Relaxed crystal structures

Ti12Ga8N3S (R32), no spin, relaxed in r2SCAN:
{"group": "R32", "cell": {"a": 9.821, "c": 12.001}, "sites": [["Ti", "9d", 0.8364, 0, 0], ["Ti", "9e", 0.4187, 0, 0.5], ["Ti", "18f", 0.0521, 0.2078, 0.6198], ["Ga", "6c", 0, 0, 0.195], ["Ga", "18f", 0.0474, 0.5944, 0.8985], ["N", "9d", 0.2415, 0, 0], ["S", "3b", 0, 0, 0.5]]}

Ti12Ga8SiN3 (R32), no spin, relaxed in r2SCAN:
{"group": "R32", "cell": {"a": 9.861, "c": 12.092}, "sites": [["Ti", "9d", 0.8367, 0, 0], ["Ti", "9e", 0.4219, 0, 0.5], ["Ti", "18f", 0.0515, 0.2115, 0.6236], ["Ga", "6c", 0, 0, 0.1959], ["Ga", "18f", 0.043, 0.5906, 0.8976], ["N", "9d", 0.239, 0, 0], ["Si", "3b", 0, 0, 0.5]]}

Ti12Ga8N3 (R32), no spin, relaxed in r2SCAN:
{"group": "R32", "cell": {"a": 9.671, "c": 11.868}, "sites": [["Ti", "9d", 0.8354, 0, 0], ["Ti", "9e", 0.42, 0, 0.5], ["Ti", "18f", 0.0549, 0.1986, 0.6134], ["Ga", "6c", 0, 0, 0.1994], ["Ga", "18f", 0.0416, 0.5896, 0.8973], ["N", "9d", 0.2484, 0, 0]]}

Ti12Ga8ON3 (R32), no spin, relaxed in r2SCAN:
{"group": "R32", "cell": {"a": 9.652, "c": 11.86}, "sites": [["Ti", "9d", 0.8348, 0, 0], ["Ti", "9e", 0.4151, 0, 0.5], ["Ti", "18f", 0.0545, 0.196, 0.6117], ["Ga", "6c", 0, 0, 0.1964], ["Ga", "18f", 0.0467, 0.5942, 0.8985], ["N", "9d", 0.2494, 0, 0], ["O", "3b", 0, 0, 0.5]]}

Ti3Ga2N (P4132), relaxed in PBEsol:
{"group": "P4_132", "cell": {"a": 6.787}, "sites": [["Ti", "12d", 0.125, 0.2094, 0.4594], ["Ga", "8c", 0.0697, 0.0697, 0.0697], ["N", "4a", 0.375, 0.375, 0.375]]}

Ti12Ga8N3F (R32), no spin, relaxed in r2SCAN:
{"group": "R32", "cell": {"a": 9.684, "c": 11.93}, "sites": [["Ti", "9d", 0.8355, 0, 0], ["Ti", "9e", 0.4174, 0, 0.5], ["Ti", "18f", 0.0547, 0.2014, 0.6163], ["Ga", "6c", 0, 0, 0.1973], ["Ga", "18f", 0.0444, 0.5923, 0.8982], ["N", "9d", 0.2468, 0, 0], ["F", "3b", 0, 0, 0.5]]}

Ti12Ga8PN3 (R32), no spin, relaxed in r2SCAN:
{"group": "R32", "cell": {"a": 9.839, "c": 12.034}, "sites": [["Ti", "9d", 0.8365, 0, 0], ["Ti", "9e", 0.4199, 0, 0.5], ["Ti", "18f", 0.0517, 0.2091, 0.6209], ["Ga", "6c", 0, 0, 0.1951], ["Ga", "18f", 0.0462, 0.5933, 0.8982], ["N", "9d", 0.2406, 0, 0], ["P", "3b", 0, 0, 0.5]]}
